Relaxed surfaces of BiPt6Sn (P4mm)

Miller indices refer to the conventional cell with roughly a = 4.0 Å, c = 26.8 Å. A slab's termination, or an adsorbate's site, needn't be the most stable one. Unless it was free, the lattice is the bulk crystal's, which may come from another functional.

A (001) slab (3 Bi, 18 Pt and 3 Sn atoms), relaxed in r2SCAN with the first 15 atoms held:
24
Lattice="3.984 0 0 0 3.984 0 0 0 38.932" pbc="T T F"
Pt 1.992 0 13.097
Pt 0 1.992 13.097
Bi 0 0 15.103
Pt 1.992 0 17.121
Pt 0 1.992 17.121
Sn 1.992 1.992 19.086
Pt 0 0 19.22
Pt 1.992 0 21.214
Pt 0 1.992 21.214
Sn 1.992 1.992 23.222
Pt 0 0 23.263
Pt 1.992 0 25.288
Pt 0 1.992 25.288
Pt 0 0 27.316
Sn 1.992 1.992 27.338
Bi 0 0 7.226
Pt 1.992 0 9.104
Pt 0 1.992 9.104
Pt 0 0 11.092
Pt 1.992 1.992 11.109
Pt 1.992 0 29.343
Pt 0 1.992 29.343
Pt 0 0 31.28
Bi 1.992 1.992 31.824

A (113) slab (12 Bi, 72 Pt and 12 Sn atoms), relaxed in r2SCAN with the first 36 atoms held:
96
Lattice="5.6342 0 0 2.8171 28.2552 0 0 0 24.9523" pbc="T T F"
Pt 2.817 1.971 10.665
Pt 5.634 1.974 10.666
Pt 4.226 16.773 10.876
Pt 7.043 16.773 10.876
Pt 1.409 8.139 11.122
Pt 4.226 8.139 11.122
Pt 5.634 22.962 11.34
Pt 4.226 27.891 11.409
Pt 7.043 27.891 11.409
Bi 2.817 23.316 11.451
Pt 2.817 14.421 11.615
Sn 5.634 14.382 11.603
Bi 5.634 5.791 11.862
Pt 4.226 20.657 12.094
Pt 7.043 20.657 12.094
Bi 5.634 25.691 12.196
Pt 1.409 12.043 12.346
Pt 4.226 12.043 12.346
Pt 1.409 3.455 12.606
Pt 4.226 3.455 12.606
Pt 2.817 18.288 12.827
Sn 5.634 18.309 12.834
Sn 2.817 9.592 13.054
Pt 5.634 9.72 13.094
Pt 2.817 1.132 13.354
Pt 5.634 1.128 13.353
Pt 4.226 15.931 13.565
Pt 7.043 15.931 13.565
Pt 1.409 7.296 13.81
Pt 4.226 7.296 13.81
Pt 2.817 22.12 14.028
Bi 5.634 22.473 14.139
Pt 4.226 27.049 14.097
Pt 7.043 27.049 14.097
Sn 2.817 13.539 14.291
Pt 5.634 13.578 14.303
Sn 5.634 19.741 7.427
Pt 1.363 4.851 7.524
Pt 4.272 4.851 7.524
Pt 2.817 19.807 7.608
Sn 2.817 11.231 7.713
Pt 5.634 11.407 7.851
Pt 2.817 2.663 8.022
Pt 5.634 2.652 8.008
Pt 4.219 17.517 8.199
Pt 7.049 17.517 8.199
Pt 1.339 9.067 8.489
Pt 4.296 9.067 8.489
Bi 5.634 23.768 8.645
Pt 1.458 0.514 8.785
Pt 4.176 0.514 8.785
Sn 2.817 15.226 8.758
Pt 2.817 23.846 8.782
Pt 5.634 15.259 8.939
Bi 2.817 6.775 9.006
Pt 4.208 21.474 9.299
Pt 7.061 21.474 9.299
Bi 2.817 26.566 9.313
Pt 1.431 12.981 9.571
Pt 4.204 12.981 9.571
Pt 1.45 4.329 10.075
Pt 4.184 4.329 10.075
Sn 2.817 19.079 10.185
Pt 5.634 19.16 10.154
Sn 5.634 10.516 10.414
Pt 2.817 10.598 10.435
Bi 2.817 4.886 14.525
Pt 4.231 19.808 14.705
Pt 7.037 19.808 14.705
Pt 1.41 11.188 14.937
Pt 4.224 11.188 14.937
Bi 2.817 24.85 15.026
Pt 1.4 2.565 15.306
Pt 4.234 2.565 15.306
Pt 5.634 17.393 15.523
Pt 2.817 8.793 15.845
Pt 2.817 0.343 16.041
Pt 5.634 0.308 16.021
Sn 5.634 8.671 16.003
Pt 4.263 15.106 16.229
Pt 7.006 15.106 16.229
Pt 1.428 6.4 16.4
Pt 4.207 6.4 16.4
Pt 4.267 26.368 16.743
Pt 7.002 26.368 16.743
Pt 5.634 21.676 16.757
Pt 2.817 12.867 16.912
Bi 2.817 21.344 16.87
Bi 5.634 4.137 17.109
Sn 5.634 12.892 17.152
Sn 2.817 16.979 17.314
Pt 4.334 19.072 17.263
Pt 6.935 19.072 17.263
Pt 1.422 10.561 17.477
Pt 4.212 10.561 17.477
Bi 5.634 24.287 17.808

A (113) slab (12 Bi, 72 Pt and 12 Sn atoms), relaxed in r2SCAN with the first 38 atoms held:
96
Lattice="5.6342 0 0 2.8171 28.2552 0 0 0 25.0622" pbc="T T F"
Sn 2.817 9.592 10.626
Pt 5.634 9.72 10.666
Pt 2.817 1.132 10.926
Pt 5.634 1.128 10.925
Pt 4.226 15.931 11.137
Pt 7.043 15.931 11.137
Pt 1.409 7.296 11.382
Pt 4.226 7.296 11.382
Pt 2.817 22.12 11.601
Bi 5.634 22.473 11.711
Pt 4.226 27.049 11.669
Pt 7.043 27.049 11.669
Sn 2.817 13.539 11.863
Pt 5.634 13.578 11.875
Bi 2.817 4.949 12.123
Pt 4.226 19.815 12.354
Pt 7.043 19.815 12.354
Bi 2.817 24.849 12.456
Pt 1.409 11.201 12.606
Pt 4.226 11.201 12.606
Pt 1.409 2.613 12.867
Pt 4.226 2.613 12.867
Pt 5.634 17.445 13.088
Sn 2.817 17.466 13.094
Sn 5.634 8.75 13.314
Pt 2.817 8.878 13.354
Pt 2.817 0.286 13.613
Pt 5.634 0.289 13.614
Pt 4.226 15.088 13.825
Pt 7.043 15.088 13.825
Pt 1.409 6.453 14.07
Pt 4.226 6.453 14.07
Pt 5.634 21.277 14.289
Bi 2.817 21.63 14.399
Pt 4.226 26.206 14.358
Pt 7.043 26.206 14.358
Pt 2.817 12.735 14.563
Sn 5.634 12.696 14.551
Pt 1.43 12.663 7.413
Pt 4.204 12.663 7.413
Sn 2.817 18.966 7.692
Pt 1.455 3.991 7.771
Pt 4.179 3.991 7.771
Sn 5.634 10.309 7.772
Pt 5.634 18.994 7.872
Pt 2.817 10.42 8.009
Pt 2.817 1.793 8.258
Pt 5.634 1.809 8.274
Pt 4.222 16.73 8.451
Pt 7.047 16.73 8.451
Pt 1.464 8.19 8.712
Pt 4.171 8.19 8.712
Sn 5.634 14.454 8.855
Bi 2.817 22.948 8.913
Pt 5.634 23.016 9.043
Pt 4.176 27.924 9.049
Pt 7.093 27.924 9.049
Pt 2.817 14.431 9.118
Bi 5.634 5.887 9.276
Pt 4.244 20.651 9.565
Pt 7.024 20.651 9.565
Bi 5.634 25.723 9.578
Pt 1.402 12.066 9.993
Pt 4.232 12.066 9.993
Pt 1.37 3.483 10.331
Pt 4.264 3.483 10.331
Sn 5.634 18.233 10.445
Pt 2.817 18.334 10.422
Bi 5.634 4.054 14.829
Pt 4.221 18.967 14.962
Pt 7.048 18.967 14.962
Bi 5.634 24.015 15.294
Pt 1.422 10.308 15.388
Pt 4.213 10.308 15.388
Pt 1.42 1.731 15.564
Pt 4.214 1.731 15.564
Pt 2.817 16.581 15.782
Pt 5.634 8.017 16.026
Sn 2.817 7.976 16.1
Pt 5.634 27.729 16.28
Pt 2.817 27.764 16.294
Pt 1.446 14.309 16.493
Pt 4.188 14.309 16.493
Pt 1.411 5.66 16.645
Pt 4.223 5.66 16.645
Pt 2.817 20.872 17.035
Pt 4.185 25.542 17.01
Pt 7.083 25.542 17.01
Pt 5.634 12.007 17.072
Bi 5.634 20.543 17.132
Sn 2.817 11.994 17.218
Bi 2.817 3.341 17.328
Pt 4.117 18.274 17.525
Pt 7.152 18.274 17.525
Sn 5.634 16.179 17.577
Bi 2.817 23.471 18.092

A (100) slab (9 Bi, 54 Pt and 9 Sn atoms), relaxed in r2SCAN with the first 24 atoms held:
72
Lattice="3.984 0 0 0 26.9617 0 0 0 24.42" pbc="T T F"
Pt 1.992 1.826 11.214
Pt 0 3.835 11.214
Pt 1.992 5.829 11.214
Bi 0 7.835 11.214
Pt 1.992 9.854 11.214
Pt 0 11.953 11.214
Pt 1.992 13.946 11.214
Pt 0 15.996 11.214
Pt 1.992 18.02 11.214
Pt 0 20.049 11.214
Pt 1.992 22.09 11.214
Pt 0 24.064 11.214
Bi 0 26.924 11.214
Pt 0 1.826 13.206
Pt 1.992 3.832 13.206
Pt 0 5.829 13.206
Pt 0 9.854 13.206
Sn 1.992 11.819 13.206
Pt 0 13.946 13.206
Sn 1.992 15.955 13.206
Pt 0 18.02 13.206
Sn 1.992 20.071 13.206
Pt 0 22.09 13.206
Bi 1.992 24.434 13.206
Bi 0 0.137 6.857
Bi 0 7.772 7.149
Pt 0 24.3 7.248
Pt 0 15.995 7.332
Pt 1.992 18.063 7.344
Pt 1.992 22.171 7.346
Pt 1.992 1.936 7.394
Pt 0 3.858 7.425
Pt 1.992 9.861 7.392
Pt 0 11.882 7.391
Pt 1.992 13.922 7.362
Pt 0 20.12 7.357
Pt 1.992 5.783 7.494
Bi 1.992 24.433 9.053
Pt 0 1.703 9.203
Pt 0 9.721 9.244
Sn 1.992 11.859 9.225
Sn 1.992 15.992 9.157
Sn 1.992 20.101 9.182
Pt 0 22.185 9.237
Pt 1.992 3.806 9.311
Pt 0 5.91 9.292
Pt 0 13.954 9.257
Pt 0 18.037 9.252
Pt 0 3.865 14.999
Pt 1.992 6.031 15.066
Pt 0 12.077 15.111
Pt 1.992 1.714 15.152
Pt 1.992 14.032 15.243
Pt 0 16.031 15.206
Pt 1.992 18.025 15.224
Pt 0 19.995 15.152
Pt 1.992 22.036 15.196
Pt 1.992 10.052 15.291
Pt 0 24.072 15.253
Bi 0 8.019 15.376
Bi 0 26.883 15.425
Pt 0 5.675 16.933
Pt 0 2.183 17.022
Pt 1.992 3.924 16.959
Pt 0 10.483 17.192
Pt 0 14.097 17.184
Pt 0 17.982 17.19
Pt 0 21.68 17.205
Sn 1.992 16.05 17.433
Sn 1.992 12.227 17.513
Sn 1.992 19.828 17.536
Bi 1.992 23.589 17.483

A (112) slab (12 Bi, 72 Pt and 12 Sn atoms), relaxed in r2SCAN with the first 33 atoms held:
96
Lattice="5.6342 0 0 0 27.5441 0 0 0 25.0778" pbc="T T F"
Bi 2.817 25.778 10.573
Pt 1.409 20.758 10.963
Pt 4.226 20.758 10.963
Pt 0 14.505 11.095
Sn 2.817 14.465 11.086
Pt 1.409 8.205 11.217
Pt 4.226 8.205 11.217
Pt 0 2.022 11.364
Pt 2.817 2.025 11.365
Pt 0 18.472 11.924
Sn 2.817 18.494 11.928
Pt 1.409 12.21 12.054
Pt 4.226 12.21 12.054
Bi 2.817 5.941 12.183
Pt 1.409 27.315 12.333
Pt 4.226 27.315 12.333
Pt 0 22.403 12.745
Bi 2.817 22.765 12.821
Pt 1.409 16.198 12.888
Pt 4.226 16.198 12.888
Sn 0 9.84 12.998
Pt 2.817 9.971 13.025
Pt 1.409 3.689 13.151
Pt 4.226 3.689 13.151
Bi 0 25.202 13.33
Pt 1.409 20.182 13.72
Pt 4.226 20.182 13.72
Sn 0 13.889 13.844
Pt 2.817 13.929 13.852
Pt 1.409 7.628 13.975
Pt 4.226 7.628 13.975
Pt 0 1.449 14.122
Pt 2.817 1.446 14.122
Bi 2.817 23.575 7.098
Pt 0 23.881 7.445
Sn 0 10.941 7.522
Pt 2.817 11.119 7.648
Pt 1.449 17.28 7.602
Pt 4.185 17.28 7.602
Bi 0 26.657 7.567
Pt 1.453 4.611 7.956
Pt 4.181 4.611 7.956
Sn 0 15.045 8.246
Pt 1.386 21.494 8.238
Pt 4.248 21.494 8.238
Pt 2.817 15.039 8.41
Pt 1.478 8.86 8.494
Pt 4.156 8.86 8.494
Pt 0 2.474 8.681
Pt 2.817 2.475 8.663
Sn 0 19.232 8.797
Pt 2.817 19.219 9.046
Pt 1.386 12.848 9.208
Pt 4.248 12.848 9.208
Bi 0 6.643 9.251
Pt 1.402 0.329 9.537
Pt 4.232 0.329 9.537
Pt 2.817 23.102 10.027
Bi 0 23.333 10.048
Pt 1.409 16.838 10.211
Pt 4.226 16.838 10.211
Sn 2.817 10.482 10.283
Pt 0 10.58 10.298
Pt 1.371 4.306 10.548
Pt 4.263 4.306 10.548
Sn 0 17.926 14.64
Pt 1.403 11.598 14.721
Pt 4.231 11.598 14.721
Pt 2.817 17.879 14.652
Bi 0 5.363 14.867
Pt 1.45 26.687 14.993
Pt 4.184 26.687 14.993
Pt 2.817 21.908 15.569
Pt 1.423 15.597 15.73
Pt 4.211 15.597 15.73
Pt 0 9.272 15.839
Bi 0 21.942 15.831
Pt 1.419 3.18 15.886
Pt 4.215 3.18 15.886
Sn 2.817 9.148 16.032
Bi 2.817 24.614 16.376
Pt 0 13.404 16.548
Pt 1.422 19.643 16.474
Pt 4.212 19.643 16.474
Pt 1.38 6.962 16.673
Pt 4.255 6.962 16.673
Sn 2.817 13.372 16.674
Pt 0 1.081 16.822
Pt 2.817 1.073 16.807
Pt 0 17.442 17.229
Pt 1.387 11.134 17.315
Pt 4.248 11.134 17.315
Sn 2.817 17.431 17.397
Bi 2.817 4.821 17.632
Pt 1.355 26.528 17.628
Pt 4.28 26.528 17.628

A (111) slab (12 Bi, 72 Pt and 12 Sn atoms), relaxed in r2SCAN with the first 36 atoms held:
96
Lattice="5.6342 0 0 2.8171 27.1085 0 0 0 25.3231" pbc="T T F"
Pt 2.817 23.641 10.526
Bi 5.634 24.009 10.564
Bi 2.817 26.485 10.823
Pt 1.409 13.431 10.875
Pt 4.226 13.431 10.875
Pt 2.817 3.225 11.225
Pt 5.634 3.229 11.226
Pt 4.226 17.483 11.299
Pt 7.043 17.483 11.299
Bi 5.634 7.207 11.641
Pt 4.226 21.531 11.722
Pt 7.043 21.531 11.722
Sn 2.817 11.169 12.055
Pt 5.634 11.302 12.069
Pt 1.409 1.085 12.418
Pt 4.226 1.085 12.418
Sn 2.817 15.283 12.485
Pt 5.634 15.323 12.489
Pt 1.409 5.065 12.834
Pt 4.226 5.065 12.834
Sn 2.817 19.376 12.913
Pt 5.634 19.354 12.911
Pt 1.409 9.068 13.252
Pt 4.226 9.068 13.252
Pt 5.634 23.348 13.328
Bi 2.817 23.716 13.366
Bi 5.634 26.193 13.625
Pt 1.409 13.138 13.677
Pt 4.226 13.138 13.677
Pt 2.817 2.936 14.027
Pt 5.634 2.933 14.027
Pt 4.226 17.19 14.101
Pt 7.043 17.19 14.101
Bi 2.817 6.914 14.443
Pt 4.226 21.238 14.524
Pt 7.043 21.238 14.524
Sn 2.817 19.911 7.33
Pt 1.355 5.383 7.522
Pt 4.279 5.383 7.522
Pt 5.634 19.949 7.499
Bi 5.634 27.047 7.72
Bi 2.817 24.083 7.759
Pt 1.378 9.659 7.856
Pt 4.256 9.659 7.856
Pt 5.634 24.268 7.89
Pt 1.457 13.731 8.229
Pt 4.178 13.731 8.229
Pt 5.634 3.347 8.486
Pt 2.817 3.374 8.513
Pt 4.217 17.843 8.506
Pt 7.051 17.843 8.506
Bi 2.817 7.443 8.717
Pt 4.246 21.903 8.808
Pt 7.023 21.903 8.808
Sn 5.634 11.611 9.069
Pt 2.817 11.537 9.292
Sn 5.634 15.696 9.304
Pt 1.418 1.331 9.578
Pt 4.216 1.331 9.578
Pt 2.817 15.701 9.642
Pt 2.817 19.734 10.123
Pt 1.429 5.387 10.163
Pt 4.205 5.387 10.163
Sn 5.634 19.648 10.164
Pt 1.408 9.346 10.506
Pt 4.226 9.346 10.506
Sn 5.634 10.921 14.838
Pt 2.817 11.007 14.88
Pt 1.374 0.748 15.137
Pt 4.26 0.748 15.137
Sn 5.634 15.028 15.246
Pt 2.817 14.977 15.281
Pt 1.39 4.851 15.598
Pt 4.244 4.851 15.598
Pt 2.817 19.049 15.736
Pt 1.396 8.739 16.055
Pt 4.238 8.739 16.055
Pt 2.817 23.318 16.095
Sn 5.634 19.08 16.219
Bi 5.634 23.31 16.425
Pt 1.427 12.838 16.581
Pt 4.207 12.838 16.581
Pt 5.634 2.867 16.74
Bi 2.817 25.981 16.727
Pt 2.817 2.881 16.758
Pt 4.214 16.903 16.879
Pt 7.054 16.903 16.879
Bi 5.634 6.626 17.215
Pt 4.171 21.092 17.181
Pt 7.098 21.092 17.181
Pt 5.634 10.691 17.493
Sn 2.817 10.58 17.609
Pt 1.466 0.891 17.787
Pt 4.169 0.891 17.787
Pt 5.634 14.793 17.888
Sn 2.817 14.822 18.071

A (112) slab (12 Bi, 72 Pt and 12 Sn atoms), relaxed in r2SCAN with the first 38 atoms held:
96
Lattice="5.6342 0 0 0 27.5441 0 0 0 25.3432" pbc="T T F"
Pt 1.409 12.786 10.678
Pt 4.226 12.786 10.678
Bi 0 6.517 10.806
Pt 1.409 0.347 10.956
Pt 4.226 0.347 10.956
Pt 2.817 22.979 11.369
Bi 0 23.341 11.444
Pt 1.409 16.774 11.511
Pt 4.226 16.774 11.511
Sn 2.817 10.416 11.621
Pt 0 10.547 11.649
Pt 1.409 4.265 11.775
Pt 4.226 4.265 11.775
Bi 2.817 25.778 11.954
Pt 1.409 20.758 12.344
Pt 4.226 20.758 12.344
Pt 0 14.505 12.476
Sn 2.817 14.465 12.467
Pt 1.409 8.205 12.598
Pt 4.226 8.205 12.598
Pt 0 2.022 12.745
Pt 2.817 2.025 12.746
Pt 0 18.472 13.305
Sn 2.817 18.494 13.309
Pt 1.409 12.21 13.435
Pt 4.226 12.21 13.435
Bi 2.817 5.941 13.564
Pt 1.409 27.315 13.714
Pt 4.226 27.315 13.714
Pt 0 22.403 14.126
Bi 2.817 22.765 14.202
Pt 1.409 16.198 14.269
Pt 4.226 16.198 14.269
Sn 0 9.84 14.379
Pt 2.817 9.971 14.406
Pt 1.409 3.689 14.532
Pt 4.226 3.689 14.532
Bi 0 25.202 14.711
Pt 0 3.172 7.522
Pt 2.817 3.205 7.479
Sn 2.817 19.457 7.792
Bi 2.817 7.092 8.044
Pt 0 19.499 7.978
Pt 1.442 13.131 8.065
Pt 4.192 13.131 8.065
Pt 1.474 1.026 8.288
Pt 4.16 1.026 8.288
Bi 2.817 23.559 8.629
Pt 0 23.66 8.73
Sn 0 10.886 8.754
Pt 1.413 17.298 8.77
Pt 4.221 17.298 8.77
Pt 1.419 4.951 9.027
Pt 4.215 4.951 9.027
Pt 2.817 10.938 8.953
Bi 0 26.433 8.977
Sn 0 15.06 9.297
Pt 1.386 21.335 9.481
Pt 4.248 21.335 9.481
Pt 2.817 15.067 9.66
Pt 1.413 8.746 9.808
Pt 4.221 8.746 9.808
Pt 0 2.642 10.106
Pt 2.817 2.645 10.085
Sn 0 18.999 10.605
Pt 2.817 19.107 10.558
Pt 1.409 20.161 15.033
Pt 4.225 20.161 15.033
Pt 2.817 13.904 15.216
Sn 0 13.989 15.179
Pt 1.408 7.612 15.281
Pt 4.226 7.612 15.281
Pt 0 1.359 15.535
Pt 2.817 1.324 15.574
Pt 2.817 17.873 16.06
Pt 1.413 11.663 16.26
Pt 4.222 11.663 16.26
Pt 1.423 26.687 16.429
Pt 4.211 26.687 16.429
Bi 0 5.363 16.525
Pt 2.817 22.156 16.864
Pt 1.452 15.708 17.004
Pt 4.182 15.708 17.004
Bi 0 21.903 17.032
Pt 1.469 3.072 17.068
Pt 4.165 3.072 17.068
Pt 0 9.495 17.12
Sn 2.817 9.515 17.208
Pt 1.512 19.678 17.658
Pt 4.123 19.678 17.658
Bi 2.817 24.807 17.724
Pt 0 13.489 17.768
Pt 1.442 7.314 17.925
Pt 4.192 7.314 17.925
Sn 2.817 13.503 17.955
Sn 0 17.614 18.006

A (101) slab (9 Bi, 54 Pt and 9 Sn atoms), relaxed in r2SCAN with the first 27 atoms held:
72
Lattice="3.984 0 0 0 27.2545 0 0 0 26.0846" pbc="T T F"
Pt 1.992 13.214 10.972
Pt 0 0.933 11.171
Pt 0 15.241 11.272
Pt 1.992 2.917 11.464
Pt 1.992 17.244 11.568
Pt 0 4.893 11.756
Pt 0 19.251 11.864
Pt 1.992 21.27 12.163
Pt 0 8.874 12.345
Pt 0 23.223 12.451
Sn 1.992 10.818 12.632
Pt 0 12.922 12.943
Bi 0 26.052 12.869
Pt 1.992 0.642 13.142
Sn 1.992 14.91 13.236
Pt 0 2.629 13.435
Pt 0 16.953 13.538
Pt 1.992 4.601 13.727
Sn 1.992 18.981 13.838
Bi 0 6.586 14.02
Pt 0 20.979 14.133
Pt 1.992 8.583 14.315
Bi 1.992 23.298 14.476
Pt 0 10.659 14.622
Pt 1.992 12.631 14.913
Pt 0 0.351 15.112
Pt 0 14.659 15.213
Pt 0 1.851 7.43
Pt 0 15.986 7.543
Pt 1.992 3.548 7.747
Pt 1.992 17.963 7.786
Pt 0 5.265 8.026
Pt 0 19.905 8.038
Pt 1.992 21.842 8.306
Sn 1.992 11.695 8.362
Pt 0 9.941 8.504
Pt 0 23.856 8.497
Bi 0 26.64 8.631
Pt 0 13.403 8.983
Pt 1.992 1.102 9.231
Sn 1.992 15.404 9.166
Pt 0 3.204 9.691
Pt 0 17.569 9.672
Pt 1.992 5.342 9.934
Bi 0 7.328 9.937
Sn 1.992 19.597 9.897
Pt 0 21.63 10.219
Pt 1.992 9.316 10.33
Bi 1.992 23.813 10.371
Pt 0 11.286 10.784
Pt 1.992 2.362 15.331
Pt 1.992 16.653 15.516
Pt 0 4.417 15.652
Pt 0 18.649 15.753
Pt 1.992 20.731 16.064
Pt 0 8.147 16.239
Pt 0 22.827 16.431
Sn 1.992 10.246 16.49
Pt 1.992 0.219 16.94
Pt 0 12.558 16.915
Bi 0 25.613 17.124
Pt 0 2.136 17.225
Pt 1.992 4.038 17.43
Pt 0 16.331 17.432
Sn 1.992 14.345 17.564
Sn 1.992 18.154 18.009
Pt 0 20.076 17.99
Bi 0 5.933 18.055
Pt 1.992 8.029 18.092
Pt 0 9.972 18.359
Bi 1.992 21.922 18.541
Pt 1.992 11.81 18.585

A (110) slab (12 Bi, 72 Pt and 12 Sn atoms), relaxed in r2SCAN with the first 65 atoms held:
96
Lattice="5.6342 0 0 0 26.9617 0 0 0 29.9542" pbc="T T F"
Pt 1.409 1.826 11.456
Pt 4.226 1.826 11.456
Pt 1.409 5.829 11.456
Pt 4.226 5.829 11.456
Pt 1.409 18.02 11.456
Pt 4.226 18.02 11.456
Pt 1.409 22.09 11.456
Pt 4.226 22.09 11.456
Pt 0 3.835 12.864
Pt 2.817 3.832 12.864
Bi 0 7.835 12.864
Sn 2.817 11.819 12.864
Pt 0 11.953 12.864
Pt 0 15.996 12.864
Sn 2.817 15.955 12.864
Pt 0 20.049 12.864
Sn 2.817 20.071 12.864
Pt 0 24.064 12.864
Bi 2.817 24.434 12.864
Bi 0 26.924 12.864
Pt 1.409 1.826 14.273
Pt 4.226 1.826 14.273
Pt 1.409 5.829 14.273
Pt 4.226 5.829 14.273
Pt 1.409 9.854 14.273
Pt 4.226 9.854 14.273
Pt 1.409 13.946 14.273
Pt 4.226 13.946 14.273
Pt 1.409 18.02 14.273
Pt 4.226 18.02 14.273
Pt 1.409 22.09 14.273
Pt 4.226 22.09 14.273
Pt 0 3.832 15.681
Pt 2.817 3.835 15.681
Bi 2.817 7.835 15.681
Sn 0 11.819 15.681
Pt 2.817 11.953 15.681
Sn 0 15.955 15.681
Pt 2.817 15.996 15.681
Pt 2.817 20.049 15.681
Sn 0 20.071 15.681
Pt 2.817 24.064 15.681
Bi 0 24.434 15.681
Bi 2.817 26.924 15.681
Pt 1.409 1.826 17.09
Pt 4.226 1.826 17.09
Pt 1.409 5.829 17.09
Pt 4.226 5.829 17.09
Pt 1.409 9.854 17.09
Pt 4.226 9.854 17.09
Pt 1.409 13.946 17.09
Pt 4.226 13.946 17.09
Pt 1.409 18.02 17.09
Pt 4.226 18.02 17.09
Pt 1.409 22.09 17.09
Pt 4.226 22.09 17.09
Pt 0 3.835 18.498
Pt 2.817 3.832 18.498
Bi 0 7.835 18.498
Sn 2.817 11.819 18.498
Pt 0 11.953 18.498
Pt 0 15.996 18.498
Sn 2.817 15.955 18.498
Pt 0 20.049 18.498
Sn 2.817 20.071 18.498
Bi 0 0.354 7.112
Bi 2.817 23.837 7.219
Pt 0 24.551 7.384
Pt 1.362 22.005 8.699
Pt 4.272 22.005 8.699
Pt 1.365 2.045 8.755
Pt 4.27 2.045 8.755
Bi 2.817 0.028 9.877
Sn 0 19.859 9.946
Pt 2.817 24.092 10.034
Bi 0 24.296 9.985
Pt 2.817 3.926 10.115
Pt 0 3.957 10.09
Pt 2.817 20.027 10.069
Pt 1.436 5.759 19.764
Pt 4.198 5.759 19.764
Pt 1.421 9.828 19.809
Pt 4.213 9.828 19.809
Pt 1.407 13.931 19.827
Pt 4.227 13.931 19.827
Pt 1.421 18.099 19.856
Pt 4.214 18.099 19.856
Bi 2.817 7.756 21.229
Pt 2.817 16.239 21.202
Pt 2.817 12.06 21.347
Sn 0 16.375 21.438
Sn 0 12.112 21.618
Pt 1.39 9.96 22.421
Pt 4.244 9.96 22.421
Pt 1.43 14.289 22.453
Pt 4.205 14.289 22.453
